Relaxed structures: AgTaO3/BaSnO3 on PrScO3(001)

Each layer is strained to the substrate's lattice, and an alloy is one ordered cell. In a superlattice, the layers' middles were held while the interfaces relaxed.

A superlattice of the two layers (Ag11Ba13O72Sn13Ta11), relaxed in r2SCAN:
120
Lattice="5.708 0 0 0 5.708 0 0 -0.0015 48.6344" pbc="T T T"
Ta 0.033 0.019 0.015
O 4.313 1.417 0.022
O 4.318 4.334 0.009
O 0.26 0.034 1.944
Ag 5.694 2.766 1.933
Ag 2.901 5.592 1.943
O 2.555 2.955 1.982
O 4.127 1.252 3.654
O 4.457 4.102 3.685
Ta 2.843 2.646 3.871
Ta 0.023 5.504 3.901
O 1.319 1.506 4.098
O 1.54 4.378 4.12
O 5.363 0.006 5.821
O 3.187 2.846 5.819
Ag 5.707 2.793 5.838
Ag 2.852 5.651 5.844
O 1.427 1.427 7.531
O 1.427 4.281 7.531
Ta 0 0 7.758
Ta 2.854 2.854 7.758
O 4.281 1.427 7.984
O 4.281 4.281 7.984
O 0.341 0 9.697
Ag 2.879 0 9.697
O 2.513 2.854 9.697
Ag 5.683 2.854 9.697
O 4.281 1.427 11.41
O 4.281 4.281 11.41
Ta 0 0 11.637
Ta 2.854 2.854 11.637
O 1.427 1.427 11.863
O 1.427 4.281 11.863
Ag 2.829 0 13.576
O 5.367 0 13.576
Ag 0.025 2.854 13.576
O 3.195 2.854 13.576
O 1.382 1.492 15.288
O 1.509 4.355 15.295
Ta 0.175 0.011 15.482
Ta 3.038 2.847 15.537
O 4.233 1.365 15.733
O 4.373 4.208 15.74
O 0.289 0.027 17.447
O 2.551 2.866 17.44
Ag 2.884 5.7 17.403
Ag 0.007 2.872 17.486
O 4.223 4.341 19.24
O 4.246 1.43 19.263
Ta 5.601 0.026 19.381
Ta 2.718 2.879 19.405
O 1.415 1.44 19.541
O 1.402 4.293 19.53
O 3.023 2.886 21.34
O 5.581 5.697 21.334
Ba 2.807 0.028 21.452
Ag 5.641 2.887 21.592
O 1.267 1.588 23.307
Sn 5.68 0.022 23.442
Sn 2.838 2.874 23.444
O 4.111 1.301 23.532
O 4.366 4.196 23.507
O 1.541 4.44 23.451
O 0.035 0.036 25.541
O 2.789 2.848 25.542
Ba 5.69 2.868 25.523
Ba 2.844 0.002 25.57
Sn 5.702 0.009 27.639
O 4.353 1.515 27.632
Sn 2.841 2.859 27.64
O 4.194 4.365 27.614
O 1.501 1.351 27.676
O 1.336 4.206 27.656
Ba 2.85 0.002 29.739
O 5.691 -0.001 29.739
O 2.861 2.863 29.739
Ba 5.704 2.856 29.735
Sn 0 -0.001 31.834
O 4.205 1.35 31.835
O 1.351 1.503 31.833
Sn 2.854 2.853 31.834
O 4.357 4.204 31.835
O 1.503 4.357 31.833
O 0.001 -0.001 33.934
Ba 2.854 -0.001 33.934
Ba 0 2.853 33.934
O 2.853 2.853 33.934
Sn 0 -0.001 36.034
O 1.503 1.35 36.035
O 4.357 1.503 36.033
Sn 2.854 2.853 36.034
O 1.351 4.204 36.035
O 4.205 4.357 36.033
Ba 2.854 -0.001 38.134
O 5.707 -0.001 38.134
Ba 0 2.853 38.134
O 2.855 2.853 38.134
Sn 0.003 0.005 40.235
O 4.209 1.359 40.248
O 1.354 1.506 40.23
Sn 2.853 2.859 40.234
O 4.355 4.212 40.247
O 1.503 4.36 40.229
O 0.027 0.008 42.338
Ba 2.858 0.01 42.337
Ba 0.001 2.864 42.337
O 2.832 2.865 42.338
Sn 0 0.014 44.439
O 4.319 1.473 44.401
Sn 2.861 2.868 44.436
O 4.251 4.33 44.406
O 1.462 1.407 44.473
O 1.397 4.263 44.477
Ba 2.864 0.018 46.526
Ba 0.002 2.873 46.525
O 2.934 2.866 46.533
O 5.637 0.023 46.563
O 1.396 1.424 48.436
O 1.402 4.337 48.42
Sn 2.849 2.871 48.626
